Relaxed point defects in K2SrZn2O4 (Pnna)

Each is one defect in a periodic cell, named by the atoms that it adds and removes. Nearby atoms may have rearranged, and its site needn't be the most stable one. Unless it was free, the lattice is the bulk crystal's, which may come from another functional.

O in place of one Sr atom (K16O33Sr7Zn16, charge -4), loosely relaxed in r2SCAN:
72
Lattice="-5.9546 0 -9.4282 -5.9546 0 9.4282 -5.9546 10.2334 0" pbc="T T T"
O -5.92 1.033 -7.488
Zn -10.058 7.594 -7.255
Zn -4.48 0.01 -6.613
O -8.933 6.07 -6.626
O -11.594 8.378 -6.402
Sr -12.964 10.096 -5.436
K -8.105 3.511 -5.316
O -4.435 0.011 -4.662
K -4.777 2.478 -4.118
K -11.14 3.513 -4.072
K -10.144 7.781 -4.068
O -7.123 1.606 -3.666
O -7.773 8.604 -3.645
O -14.12 8.747 -3.58
O -9.007 4.233 -2.889
O -5.89 5.977 -2.886
O -11.955 6.174 -2.881
Zn -7.472 0.084 -2.494
Zn -8.103 2.603 -2.264
Zn -6.79 7.606 -2.255
Zn -13.41 5.098 -2.164
Zn -7.451 5.106 -2.176
Zn -13.022 7.704 -2.19
O -9.093 0.978 -1.754
O -12.267 9.289 -1.372
O -2.603 0.916 -1.348
Sr -4.488 4.967 -1.101
Sr -10.405 5.253 -1.112
O -6.768 3.607 -1.001
O -12.572 3.731 -1.026
O -14.23 6.488 -1.036
O -8.125 6.609 -0.994
K -5.132 1.488 -0.862
K -9.745 8.745 -0.773
K -11.302 1.521 -0.619
K -15.48 8.709 -0.616
K -8.135 1.572 0.684
O -9.719 3.797 0.725
O -5.174 6.437 0.74
K -6.722 8.657 0.679
O -3.735 3.603 0.947
Sr -7.449 5.103 0.917
O -11.123 6.653 0.942
Sr -13.404 5.107 0.969
K -2.282 1.53 1.111
K -12.615 8.71 1.11
O -5.832 0.926 1.679
O -8.963 9.294 1.789
O -14.938 9.223 1.942
Zn -10.435 5.146 2.003
Zn -4.457 5.09 2.014
Zn -10.782 2.651 2.155
Zn -4.996 2.545 2.31
Zn -9.874 7.68 2.339
Zn -10.416 10.228 2.712
O -11.912 4.171 2.796
O -5.962 4.176 2.842
O -8.925 6.032 2.855
O -9.242 1.875 3.006
O -3.913 1.584 3.761
O -10.979 8.646 3.763
Sr -7.927 0.133 4.05
K -8.139 3.744 4.107
K -6.734 6.485 4.085
K -12.741 6.72 4.12
K -9.705 6.7 5.362
Sr -4.476 0.004 5.728
O -6.723 1.475 5.868
O -8.915 4.02 6.561
Zn -13.361 10.129 6.949
Zn -7.826 2.51 7.254
O -11.737 9.23 7.67

O in place of one Sr atom (K16O33Sr7Zn16, charge -3, atomic moments summing to 0.9 μB), loosely relaxed in r2SCAN:
72
Lattice="-5.9546 0 -9.4282 -5.9546 0 9.4282 -5.9546 10.2334 0" pbc="T T T"
O -5.92 1.002 -7.484
Zn -10.027 7.608 -7.099
Zn -4.45 0.027 -6.555
O -8.946 6.029 -6.626
O -11.485 8.572 -6.175
Sr -13.327 10.133 -5.649
K -8.169 3.562 -5.316
O -3.917 0.498 -4.679
K -4.982 2.846 -4.185
K -11.14 3.54 -4.089
O -7.125 1.528 -3.766
K -10.403 8.397 -3.736
O -7.83 8.592 -3.717
O -14.11 8.698 -3.657
O -5.924 5.943 -2.89
O -11.972 6.116 -2.904
O -9.018 4.134 -2.838
Zn -7.417 0.004 -2.579
Zn -8.063 2.518 -2.302
Zn -6.855 7.584 -2.3
Zn -7.471 5.06 -2.166
Zn -13.059 7.647 -2.236
Zn -13.423 5.06 -2.138
O -9.006 0.87 -1.739
O -12.078 9.215 -1.586
O -2.596 0.854 -1.362
Sr -4.516 4.997 -1.057
Sr -10.418 5.235 -1.112
O -6.759 3.555 -1.018
O -12.614 3.692 -0.981
O -14.216 6.496 -1.012
O -8.128 6.571 -0.986
K -5.104 1.472 -0.9
K -11.291 1.484 -0.685
K -15.551 8.66 -0.561
K -9.652 8.701 -0.62
K -8.151 1.601 0.665
K -6.64 8.676 0.724
O -9.744 3.772 0.775
O -3.787 3.596 0.943
Sr -7.468 5.072 0.939
O -5.222 6.481 0.866
K -12.652 8.682 0.891
K -2.251 1.595 1.026
Sr -13.398 5.106 0.989
O -11.116 6.651 0.998
O -5.893 0.884 1.706
O -8.899 9.266 1.881
Zn -4.49 5.077 2.045
O -14.901 9.21 1.98
Zn -10.846 2.64 2.094
Zn -10.426 5.139 2.066
Zn -4.984 2.518 2.278
Zn -9.904 7.656 2.393
Zn -10.435 10.203 2.666
O -5.992 4.116 2.837
O -11.913 4.155 2.838
O -8.904 6.023 2.892
O -9.286 1.841 3.001
O -3.836 1.531 3.691
O -11.048 8.669 3.752
Sr -7.599 0.113 3.86
K -6.656 6.515 4.047
K -12.801 6.712 4.13
K -8.128 3.67 4.17
K -9.728 6.662 5.372
Sr -10.416 10.205 5.761
O -6.648 1.456 5.874
O -8.954 3.996 6.612
Zn -13.398 10.104 6.865
Zn -7.853 2.463 7.231
O -11.77 9.183 7.635

O in place of one Zn atom (K16O33Sr8Zn15, charge -2), loosely relaxed in r2SCAN:
72
Lattice="-5.9546 0 -9.4282 -5.9546 0 9.4282 -5.9546 10.2334 0" pbc="T T T"
O -6.004 0.394 -7.681
O -6.456 3.216 -7.157
Zn -9.954 7.755 -7.01
Zn -4.429 0.148 -6.713
O -8.939 6.085 -6.558
Sr -7.366 0.027 -5.75
O -11.012 8.689 -5.554
K -8.237 3.608 -5.348
K -5.101 3.254 -4.459
K -9.676 6.677 -4.066
K -11.202 3.536 -4.03
O -8.139 8.724 -3.659
O -14.106 8.78 -3.697
O -6.731 1.476 -3.634
Sr -10.338 10.101 -3.627
O -5.959 6.009 -2.981
O -11.965 6.079 -2.998
O -8.971 4.127 -2.88
Zn -13.388 10.231 -2.546
Zn -6.942 7.627 -2.42
Zn -12.963 7.671 -2.386
Zn -7.902 2.552 -2.301
Zn -13.445 5.095 -2.203
Zn -7.44 5.073 -2.176
O -11.911 9.229 -1.761
O -2.87 0.886 -1.694
O -8.923 0.963 -1.711
O -12.647 3.666 -1.108
Sr -4.478 5.076 -1.11
Sr -10.418 5.22 -1.092
O -14.183 6.58 -1.106
O -8.158 6.598 -1.098
O -6.676 3.651 -1.024
K -5.162 1.597 -0.707
K -15.63 8.704 -0.554
K -9.655 8.663 -0.617
K -11.048 1.872 -0.162
K -6.774 8.565 0.531
O -9.445 3.896 0.694
K -12.64 8.658 0.705
K -8.191 1.64 0.801
K -2.132 1.627 0.82
O -3.815 3.644 0.92
Sr -13.43 5.069 0.95
Sr -7.399 5.165 0.942
O -11.111 6.608 0.971
O -5.155 6.635 0.988
O -5.914 0.936 1.799
Zn -10.354 4.984 1.949
O -8.922 9.205 1.871
O -14.813 9.301 1.906
Zn -4.467 5.142 2.063
Zn -4.916 2.558 2.326
Zn -9.961 7.604 2.374
Zn -10.393 10.209 2.636
O -5.947 4.155 2.874
O -11.997 4.536 2.903
O -8.967 5.993 2.925
O -3.738 1.508 3.685
O -11.08 8.73 3.756
Sr -13.344 10.182 3.771
O -9.451 1.225 4.011
K -8.196 3.467 3.963
K -6.716 6.727 3.959
K -12.69 6.777 4.012
K -9.686 6.72 5.397
Sr -4.404 0.06 5.786
O -6.65 1.443 5.768
O -8.97 4.055 6.488
Zn -13.297 10.202 6.893
Zn -7.871 2.501 7.089
O -11.787 9.164 7.506

O in place of one Zn atom (K16O33Sr8Zn15, charge -4), loosely relaxed in r2SCAN:
72
Lattice="-5.9546 0 -9.4282 -5.9546 0 9.4282 -5.9546 10.2334 0" pbc="T T T"
O -6.823 2.17 -6.912
Zn -10.138 9.344 -6.747
O -8.91 5.45 -6.328
Sr -7.477 0.097 -5.714
O -11.403 8.955 -5.417
K -8.072 3.396 -5.051
K -9.713 6.819 -4.246
K -5.202 3.523 -4.065
K -11.14 3.594 -4.147
O -14.178 8.787 -3.759
Sr -4.455 0.081 -3.696
O -8.153 8.796 -3.678
O -6.675 1.457 -3.548
O -11.902 6.043 -2.998
O -5.987 6.024 -2.977
O -9.017 4.011 -2.694
Zn -12.981 7.649 -2.562
Zn -13.36 10.155 -2.563
Zn -6.96 7.628 -2.435
Zn -7.888 2.481 -2.152
Zn -7.467 5.078 -2.182
Zn -13.386 5.143 -2.057
O -2.974 0.972 -1.856
O -11.847 9.16 -1.887
O -8.857 0.841 -1.684
O -14.257 6.7 -1.296
O -6.616 3.618 -1.101
Sr -4.395 5.044 -1.078
O -8.202 6.592 -1.15
O -12.731 3.665 -0.956
Sr -10.441 5.199 -1.013
K -11.067 1.738 -0.765
K -5.23 1.519 -0.658
K -9.64 8.647 -0.702
K -15.722 8.581 -0.315
K -12.7 8.345 0.492
K -2.182 1.355 0.553
O -5.327 6.319 0.734
K -6.709 8.442 0.674
O -9.602 3.718 0.827
K -8.393 1.331 0.908
O -3.797 3.464 0.877
Sr -7.402 4.987 0.903
O -10.841 6.698 0.875
O -10.969 0.19 1.268
Sr -13.279 4.364 1.495
O -5.933 0.945 1.796
O -8.878 9.35 1.788
Zn -10.29 5.076 2.047
Zn -4.426 5.195 1.996
O -14.345 8.959 2.227
Zn -4.885 2.58 2.318
Zn -9.839 7.671 2.311
Zn -10.979 1.72 2.532
Zn -4.448 0.006 2.615
O -6.002 4.111 2.81
O -8.714 6.128 2.762
O -11.668 4.818 3.268
O -9.534 1.345 3.736
Sr -7.285 0.085 3.785
O -3.892 1.483 3.839
K -12.907 6.997 3.792
O -10.963 8.736 3.761
K -8.296 3.614 3.918
K -6.512 6.655 3.859
K -9.754 6.63 5.228
Sr -10.356 10.152 5.807
O -6.588 1.503 5.9
O -8.861 4.132 6.434
Zn -13.354 10.221 6.892
Zn -7.871 2.58 7.06
O -11.876 9.189 7.6

O in place of one Zn atom (K16O33Sr8Zn15, charge -1, atomic moments summing to 0.9 μB), loosely relaxed in r2SCAN:
72
Lattice="-5.9546 0 -9.4282 -5.9546 0 9.4282 -5.9546 10.2334 0" pbc="T T T"
O -5.978 0.634 -7.591
O -6.55 3.088 -7.271
Zn -9.953 7.76 -7.055
Zn -4.408 0.186 -6.665
O -8.902 6.115 -6.602
O -11.092 8.751 -5.661
Sr -7.428 0.035 -5.647
K -8.245 3.582 -5.355
K -5.086 3.281 -4.273
K -9.657 6.669 -4.115
K -11.209 3.534 -4.033
O -8.141 8.716 -3.658
O -14.11 8.794 -3.67
O -6.759 1.48 -3.64
Sr -10.337 10.07 -3.608
O -5.951 6.02 -2.98
O -11.944 6.108 -3.027
O -8.97 4.155 -2.9
Zn -7.429 0.012 -2.514
Zn -6.937 7.634 -2.401
Zn -12.945 7.679 -2.384
Zn -7.923 2.572 -2.299
Zn -13.412 5.107 -2.241
Zn -7.439 5.091 -2.179
O -2.898 0.899 -1.718
O -8.927 0.975 -1.708
O -11.908 9.236 -1.738
O -12.64 3.683 -1.124
Sr -4.477 5.08 -1.101
Sr -10.413 5.24 -1.117
O -14.155 6.57 -1.106
O -8.146 6.609 -1.071
O -6.665 3.659 -1.05
K -5.184 1.597 -0.701
K -15.586 8.682 -0.621
K -9.64 8.672 -0.59
K -11.039 1.869 -0.302
O -9.446 3.881 0.641
K -6.684 8.653 0.619
K -12.651 8.658 0.738
K -8.18 1.645 0.799
K -2.212 1.6 0.77
O -3.799 3.647 0.927
Sr -13.428 5.108 0.888
Sr -7.387 5.151 0.927
O -5.153 6.649 0.989
O -11.184 6.555 1.055
O -5.903 0.923 1.804
Zn -10.342 4.938 1.92
O -8.89 9.177 1.907
O -14.884 9.358 1.86
Zn -4.45 5.147 2.057
Zn -4.924 2.555 2.328
Zn -9.967 7.589 2.406
Zn -10.385 10.193 2.642
O -11.931 4.223 2.872
O -5.93 4.165 2.873
O -9.016 5.951 2.947
O -3.742 1.491 3.694
O -11.096 8.722 3.758
Sr -13.345 10.172 3.782
K -6.737 6.726 3.933
K -8.203 3.476 3.96
K -12.607 6.663 3.971
O -9.454 1.235 4.059
K -9.664 6.726 5.419
Sr -4.424 0.067 5.81
O -6.648 1.433 5.776
O -8.951 4.077 6.495
Zn -13.316 10.202 6.898
Zn -7.869 2.51 7.077
O -11.812 9.188 7.567

O in place of one Zn atom (K16O33Sr8Zn15, charge -3, atomic moments summing to 0.9 μB), loosely relaxed in r2SCAN:
72
Lattice="-5.9546 0 -9.4282 -5.9546 0 9.4282 -5.9546 10.2334 0" pbc="T T T"
O -5.402 0.362 -8.007
O -6.62 2.641 -6.889
Zn -10.156 9.669 -6.717
O -8.998 5.588 -6.403
Sr -7.195 0.266 -5.819
O -11.297 8.994 -5.343
K -8.174 3.543 -5.081
K -9.823 6.907 -4.288
K -5.212 3.496 -4.174
K -11.164 3.583 -4.172
O -14.094 8.725 -3.789
O -8.108 8.774 -3.714
Sr -4.342 0.093 -3.646
O -6.629 1.457 -3.565
O -6.083 5.903 -3.045
O -11.955 5.993 -3
O -9.089 3.907 -2.639
Zn -13.288 10.108 -2.621
Zn -12.964 7.618 -2.475
Zn -6.979 7.553 -2.461
Zn -7.876 2.411 -2.206
Zn -7.544 4.998 -2.16
Zn -13.457 5.084 -2.099
O -11.791 9.131 -1.873
O -8.805 0.752 -1.707
O -2.822 0.864 -1.717
O -8.248 6.541 -1.163
O -14.213 6.621 -1.171
Sr -4.521 4.989 -1.081
O -12.678 3.636 -0.996
O -6.72 3.557 -1.012
Sr -10.519 5.155 -1.044
K -11.052 1.626 -0.852
K -5.138 1.542 -0.703
K -9.597 8.634 -0.636
K -15.701 8.516 -0.205
K -12.568 8.474 0.586
K -6.688 8.457 0.578
K -2.053 1.417 0.704
O -5.464 6.264 0.715
K -8.18 1.375 0.801
O -3.786 3.492 0.849
O -10.866 6.609 0.933
Sr -7.503 4.96 0.951
O -9.761 3.5 1.087
Sr -13.491 4.657 1.253
O -5.797 0.868 1.747
O -8.761 9.247 1.883
Zn -4.553 5.201 2.021
Zn -10.411 5.042 2.109
O -14.415 9.166 2.089
Zn -10.746 2.112 2.227
Zn -4.841 2.545 2.279
Zn -9.828 7.628 2.381
Zn -10.277 10.202 2.635
O -6.035 4.032 2.769
O -8.871 5.986 2.91
O -11.939 4.758 3.179
Sr -7.234 0.09 3.739
O -9.575 1.352 3.687
O -10.982 8.705 3.739
O -3.77 1.489 3.774
K -12.97 7.023 3.813
K -6.667 6.832 3.88
K -8.231 3.555 4.016
K -9.776 6.674 5.374
Sr -10.244 10.123 5.752
O -6.585 1.47 5.869
O -8.944 4.024 6.513
Zn -13.247 10.149 6.874
Zn -7.846 2.507 7.111
O -11.764 9.064 7.509

K in place of one O atom (K17O31Sr8Zn16, charge +1), loosely relaxed in r2SCAN:
72
Lattice="-5.9546 0 -9.4282 -5.9546 0 9.4282 -5.9546 10.2334 0" pbc="T T T"
Zn -9.96 7.876 -7.074
O -9.014 6.205 -6.462
O -11.331 8.98 -5.972
Sr -7.473 0.017 -5.604
K -8.192 3.667 -5.327
K -5.15 3.414 -4.199
K -11.188 3.613 -4.151
K -9.604 6.607 -3.961
O -6.69 1.418 -3.679
O -14.016 8.708 -3.743
Sr -10.347 10.082 -3.664
O -8.17 8.709 -3.64
O -6.049 5.957 -2.994
O -11.89 6.016 -2.878
O -9.055 4.012 -2.749
Zn -13.305 10.147 -2.555
Zn -7.856 2.46 -2.39
Zn -12.9 7.633 -2.316
Zn -6.952 7.582 -2.332
Zn -7.498 5.011 -2.151
Zn -13.406 5.064 -2.098
O -8.854 0.833 -1.811
O -11.823 9.19 -1.774
O -2.751 0.858 -1.567
K -10.877 2.161 -1.2
O -6.687 3.534 -1.08
Sr -4.492 5.144 -1.069
O -14.096 6.61 -1.063
O -8.155 6.49 -0.976
Sr -10.456 5.345 -0.948
O -12.828 3.69 -0.808
K -5.117 1.549 -0.713
K -15.542 8.648 -0.651
K -9.567 8.705 -0.642
K -6.333 9.883 0.36
K -8.252 1.463 0.65
K -12.641 8.774 0.717
O -4.927 6.795 0.849
K -2.25 1.887 0.868
O -9.739 3.705 0.915
Sr -7.502 4.585 0.911
O -3.876 3.779 0.979
Sr -13.506 5.3 1.017
O -11.164 6.702 1.086
K -7.278 7.46 1.35
O -5.959 1.056 1.809
O -8.858 9.367 1.84
Zn -11.124 2.562 1.936
O -14.888 9.466 1.902
Zn -10.444 5.155 2.135
Zn -4.535 5.299 2.073
Zn -4.961 2.679 2.323
Zn -10.019 7.752 2.439
Zn -4.427 0.119 2.567
Zn -10.386 0.398 2.697
O -11.987 4.134 2.72
O -6.023 4.284 2.842
O -8.956 6.118 2.91
O -3.731 1.617 3.648
O -11.072 8.853 3.717
Sr -7.386 0.04 3.755
K -12.656 6.797 4
O -9.429 1.303 4.134
K -8.227 3.559 4.092
K -6.674 6.716 4.161
K -9.698 6.701 5.456
Sr -4.406 0.008 5.723
O -6.564 1.516 5.905
O -8.952 4.091 6.575
Zn -13.304 10.188 6.803
Zn -7.917 2.52 7.178
O -11.768 9.123 7.444

K in place of one O atom (K17O31Sr8Zn16, charge +3), loosely relaxed in r2SCAN:
72
Lattice="-5.9546 0 -9.4282 -5.9546 0 9.4282 -5.9546 10.2334 0" pbc="T T T"
O -5.96 1.042 -7.661
Zn -4.545 0.02 -7.082
Zn -9.909 7.762 -7.032
O -8.929 6.182 -6.511
Sr -7.441 0.175 -5.71
O -10.963 9.028 -5.697
K -8.297 3.606 -5.454
K -5.252 3.616 -4.064
K -9.761 6.536 -4.002
K -11.118 3.119 -3.947
O -14.051 8.731 -3.79
O -6.576 1.437 -3.683
O -8.223 8.602 -3.664
Sr -10.419 10.029 -3.505
O -12.088 5.917 -2.972
O -8.954 4.117 -2.924
O -5.954 6.013 -2.842
Zn -13.359 10.183 -2.625
Zn -7.868 2.536 -2.481
Zn -12.957 7.573 -2.379
Zn -7.008 7.603 -2.379
Zn -7.48 5.066 -2.093
O -8.962 0.934 -2.032
Zn -13.451 4.992 -1.877
O -11.935 9.164 -1.802
O -2.96 0.783 -1.709
O -6.779 3.581 -0.988
Sr -10.449 5.06 -1.028
O -14.135 6.589 -0.968
O -8.136 6.564 -0.971
K -11.224 1.405 -0.888
O -12.646 3.536 -0.877
Sr -4.573 5.086 -0.914
K -5.188 1.585 -0.672
K -15.661 8.599 -0.68
K -9.701 8.564 -0.586
K -8.117 1.486 0.313
K -6.791 8.67 0.494
K -2.29 1.618 0.669
K -12.65 8.584 0.657
O -9.644 3.579 1.039
Sr -7.453 5.165 1.004
O -11.067 6.56 0.993
O -3.743 3.697 1.124
Sr -13.484 5.22 1.059
O -5.244 6.717 1.182
Zn -11.239 2.783 1.775
O -14.861 9.461 1.802
O -6.006 0.938 1.877
O -8.863 9.253 1.905
Zn -10.391 5.133 2.164
Zn -4.523 5.176 2.213
Zn -4.896 2.534 2.342
Zn -9.906 7.645 2.362
Zn -10.421 10.206 2.557
O -11.976 4.182 2.827
O -5.979 4.088 2.918
K -8.01 2.394 3.039
O -8.903 6.041 2.958
O -3.749 1.427 3.724
O -11.123 8.64 3.67
Sr -13.287 9.708 3.746
K -6.716 7.172 3.822
K -12.601 6.506 4.101
K -7.677 4.606 4.731
O -7.293 1.445 5.43
K -9.718 6.72 5.487
Sr -10.274 10.006 5.635
O -9.092 4.082 6.794
Zn -13.418 10.167 6.753
Zn -8.152 2.438 7.036
O -11.858 9.248 7.418

K in place of one O atom (K17O31Sr8Zn16, charge +2, atomic moments summing to 0.6 μB), loosely relaxed in r2SCAN:
72
Lattice="-5.9546 0 -9.4282 -5.9546 0 9.4282 -5.9546 10.2334 0" pbc="T T T"
O -5.982 0.923 -7.721
Zn -9.942 7.792 -7.053
Zn -4.418 0.205 -6.8
O -8.919 6.192 -6.538
Sr -7.414 0.174 -5.746
O -10.992 8.962 -5.689
K -8.28 3.599 -5.437
K -5.237 3.569 -4.085
K -11.115 3.198 -3.968
K -9.776 6.558 -4.03
O -14.085 8.748 -3.801
O -6.632 1.452 -3.67
O -8.223 8.596 -3.653
Sr -10.438 10.051 -3.554
O -12.111 5.945 -3.02
O -8.966 4.127 -2.915
O -5.963 5.997 -2.857
Zn -13.391 10.188 -2.631
Zn -7.893 2.539 -2.448
Zn -12.98 7.59 -2.401
Zn -7.005 7.592 -2.354
Zn -7.483 5.061 -2.095
O -8.989 0.938 -2.009
Zn -13.46 5.019 -1.909
O -11.951 9.172 -1.814
O -2.968 0.803 -1.75
O -6.788 3.583 -0.974
Sr -10.461 5.029 -1.011
O -14.156 6.598 -0.986
O -8.146 6.556 -0.97
O -12.634 3.57 -0.943
Sr -4.566 5.103 -0.926
K -11.227 1.443 -0.828
K -5.2 1.581 -0.692
K -15.666 8.631 -0.653
K -9.693 8.573 -0.607
K -8.167 1.453 0.359
K -2.257 1.647 0.633
K -12.671 8.576 0.647
K -6.725 8.731 0.558
O -9.655 3.568 1.025
Sr -13.452 5.165 1.046
Sr -7.462 5.161 1
O -11.102 6.544 0.992
O -3.74 3.707 1.096
O -5.266 6.691 1.151
O -14.888 9.417 1.804
O -5.983 0.952 1.852
O -8.882 9.232 1.893
Zn -11.081 2.601 2.039
Zn -10.409 5.077 2.128
Zn -4.507 5.195 2.204
Zn -4.864 2.545 2.325
Zn -9.946 7.635 2.345
Zn -10.421 10.204 2.553
O -11.977 4.125 2.816
O -5.943 4.105 2.933
O -8.951 6.037 2.946
K -7.908 2.399 3.073
O -3.734 1.437 3.7
O -11.145 8.649 3.668
Sr -13.333 9.7 3.739
K -6.758 7.172 3.793
K -12.599 6.489 4.081
K -7.716 4.628 4.699
O -7.115 1.419 5.49
K -9.756 6.765 5.475
Sr -10.321 10.074 5.636
O -9.086 4.067 6.776
Zn -13.41 10.148 6.774
Zn -8.105 2.435 6.981
O -11.853 9.223 7.439

K in place of one Zn atom (K17O32Sr8Zn15, charge -1), loosely relaxed in r2SCAN:
72
Lattice="-5.9546 0 -9.4282 -5.9546 0 9.4282 -5.9546 10.2334 0" pbc="T T T"
O -6.051 0.407 -7.702
Zn -9.97 7.631 -7.036
Zn -10.414 10.11 -6.769
O -8.994 6.02 -6.474
Sr -13.412 10.066 -5.772
O -11.092 8.62 -5.596
K -8.187 3.578 -5.433
K -11.16 3.546 -4.041
K -5.268 3.617 -4.039
K -9.685 6.7 -4.005
O -6.745 1.481 -3.788
O -14.142 8.742 -3.685
O -8.149 8.738 -3.656
Sr -10.389 10.171 -3.681
O -8.916 4.172 -2.942
O -11.929 6.067 -2.895
O -5.905 6.083 -2.872
Zn -7.446 0.023 -2.635
Zn -7.905 2.569 -2.397
Zn -12.952 7.674 -2.359
Zn -6.939 7.675 -2.356
Zn -13.391 5.091 -2.084
Zn -7.429 5.122 -2.138
O -2.96 0.943 -1.776
O -8.928 0.986 -1.806
O -11.932 9.285 -1.828
O -6.665 3.624 -1.094
O -8.152 6.609 -1.058
Sr -4.443 5.089 -1.009
Sr -10.395 5.184 -1.043
O -14.141 6.602 -1.035
O -12.697 3.632 -0.926
K -11.221 1.497 -0.678
K -5.206 1.572 -0.673
K -9.685 8.648 -0.714
K -15.636 8.664 -0.61
K -6.808 8.477 0.605
K -12.621 8.752 0.649
K -2.234 1.541 0.716
K -8.244 1.668 0.701
O -9.512 3.945 0.841
O -11.088 6.729 0.879
O -3.769 3.606 1.012
Sr -7.42 5.165 0.978
O -5.123 6.576 0.973
Sr -13.414 5.283 1.053
O -6.01 0.972 1.82
O -8.987 9.329 1.752
O -14.818 9.17 1.872
Zn -4.502 5.081 2.113
Zn -10.414 5.237 2.051
Zn -9.961 7.718 2.316
K -11.039 2.553 2.355
Zn -4.957 2.555 2.358
Zn -4.493 0.031 2.597
O -8.862 6.174 2.837
O -6.012 4.135 2.893
O -12.004 4.704 2.981
O -3.768 1.505 3.702
O -11.075 8.77 3.735
Sr -13.384 10.185 3.734
O -9.512 1.171 3.868
K -8.241 3.443 4.015
K -6.664 6.589 4.059
K -12.765 6.863 4.105
K -9.683 6.678 5.319
Sr -4.443 0.024 5.725
O -6.663 1.492 5.802
O -8.923 4.129 6.52
Zn -13.38 10.229 6.848
Zn -7.9 2.546 7.11
O -11.858 9.267 7.587

Sr in place of one O atom (K16O31Sr9Zn16, charge +2), loosely relaxed in r2SCAN:
72
Lattice="-5.9546 0 -9.4282 -5.9546 0 9.4282 -5.9546 10.2334 0" pbc="T T T"
O -5.935 0.905 -7.709
Zn -9.948 7.73 -7.188
O -8.821 6.156 -6.765
Zn -4.355 0.196 -6.672
O -11.188 8.734 -5.943
Sr -7.316 0.01 -5.794
K -8.38 3.592 -5.66
K -9.514 6.345 -4.288
K -11.133 3.266 -3.982
K -5.87 3.771 -4.037
O -5.999 1.015 -3.787
Sr -3.759 1.754 -3.827
O -14.027 8.858 -3.708
O -8.342 8.732 -3.634
Sr -10.843 8.934 -3.595
O -8.869 4.227 -2.981
O -11.903 6.375 -2.987
O -5.977 6.161 -2.95
Zn -7.316 0.197 -2.623
Zn -13.389 5.188 -2.369
Zn -6.991 7.753 -2.412
Zn -13.184 7.753 -2.208
Zn -7.464 5.267 -2.085
O -8.896 1.051 -1.901
Zn -8.206 2.777 -1.925
O -2.861 1.054 -1.651
O -12.134 9.257 -1.526
O -12.485 3.805 -1.239
O -14.282 6.498 -1.165
Sr -4.479 5.121 -1.07
Sr -10.433 5.338 -1.065
O -6.729 3.715 -1.05
O -8.18 6.699 -0.998
K -5.249 1.564 -0.661
K -11.12 1.63 -0.638
K -15.631 8.72 -0.648
K -9.665 8.783 -0.587
K -6.631 8.73 0.619
K -8.173 1.485 0.761
K -2.29 1.52 0.842
O -9.655 3.664 0.755
Sr -13.378 5.106 0.863
O -5.195 6.605 0.9
K -12.638 8.607 0.865
O -3.737 3.624 0.966
Sr -7.442 5.201 0.957
O -11.147 6.561 1.012
O -5.906 0.93 1.862
O -8.869 9.204 1.866
O -14.877 9.352 1.858
Zn -10.415 4.992 1.998
Zn -4.422 5.167 1.989
Zn -4.966 2.561 2.329
Zn -9.893 7.598 2.316
Zn -10.86 2.483 2.373
Zn -10.349 10.199 2.618
O -11.974 4.064 2.753
O -8.961 5.964 2.868
O -5.79 4.214 2.973
O -11.092 8.689 3.699
Sr -13.266 9.976 3.704
O -3.722 1.434 3.752
K -8.077 3.628 3.854
K -12.522 6.585 3.867
K -6.717 6.669 3.895
K -9.651 6.724 5.352
O -7.162 1.519 5.526
Sr -10.248 10.097 5.677
O -8.978 4.02 6.422
Zn -7.473 0.023 6.81
Zn -7.739 2.629 7.3
O -11.859 9.35 7.45

Sr in place of one O atom (K16O31Sr9Zn16, charge +4), loosely relaxed in r2SCAN:
72
Lattice="-5.9546 0 -9.4282 -5.9546 0 9.4282 -5.9546 10.2334 0" pbc="T T T"
O -5.894 1.07 -7.559
Zn -9.944 7.665 -7.172
Zn -10.525 10.171 -6.97
O -8.805 6.16 -6.763
O -11.25 8.675 -5.996
K -8.378 3.588 -5.681
Sr -13.377 10.192 -5.739
K -9.499 6.306 -4.275
K -11.122 3.222 -3.996
K -5.922 3.761 -3.998
O -5.949 0.959 -3.903
Sr -3.739 1.761 -3.785
O -13.995 8.831 -3.695
O -8.356 8.725 -3.644
Sr -10.862 8.872 -3.602
O -8.86 4.219 -2.974
O -5.966 6.156 -2.905
O -11.857 6.366 -2.912
Zn -7.271 0.198 -2.653
Zn -6.999 7.744 -2.407
Zn -13.345 5.169 -2.339
Zn -13.156 7.748 -2.17
Zn -7.463 5.256 -2.053
Zn -8.194 2.752 -1.979
O -8.86 1.022 -1.909
O -2.883 1.089 -1.67
O -12.118 9.281 -1.529
O -12.454 3.757 -1.187
O -14.26 6.479 -1.155
Sr -4.457 5.076 -1.084
Sr -10.409 5.327 -1.061
O -6.754 3.682 -1.028
O -8.162 6.694 -0.967
K -11.138 1.487 -0.762
K -15.656 8.633 -0.668
K -5.242 1.546 -0.619
K -9.7 8.757 -0.608
K -6.74 8.602 0.579
K -8.128 1.492 0.698
K -2.274 1.523 0.813
Sr -13.369 5.203 0.854
O -5.131 6.609 0.878
K -12.646 8.649 0.869
O -9.653 3.627 0.986
O -3.725 3.602 0.994
Sr -7.375 5.203 0.974
O -11.121 6.621 0.978
O -8.883 9.301 1.821
O -5.95 0.959 1.914
Zn -11.105 2.773 1.921
Zn -4.411 5.149 1.987
O -14.864 9.429 1.959
Zn -10.393 5.185 2.076
Zn -4.976 2.578 2.322
Zn -9.866 7.694 2.334
Zn -4.404 0.024 2.623
O -11.936 4.21 2.836
O -8.88 6.069 2.846
O -5.8 4.226 2.975
O -11.054 8.701 3.704
O -3.706 1.417 3.812
K -8.107 3.634 3.787
Sr -13.176 9.932 3.757
K -12.543 6.63 3.948
K -6.69 6.607 3.993
K -9.631 6.688 5.363
O -7.231 1.505 5.468
Sr -10.227 10.048 5.7
O -8.937 4.019 6.401
Zn -7.518 0.016 6.799
Zn -7.722 2.64 7.301
O -11.903 9.372 7.477
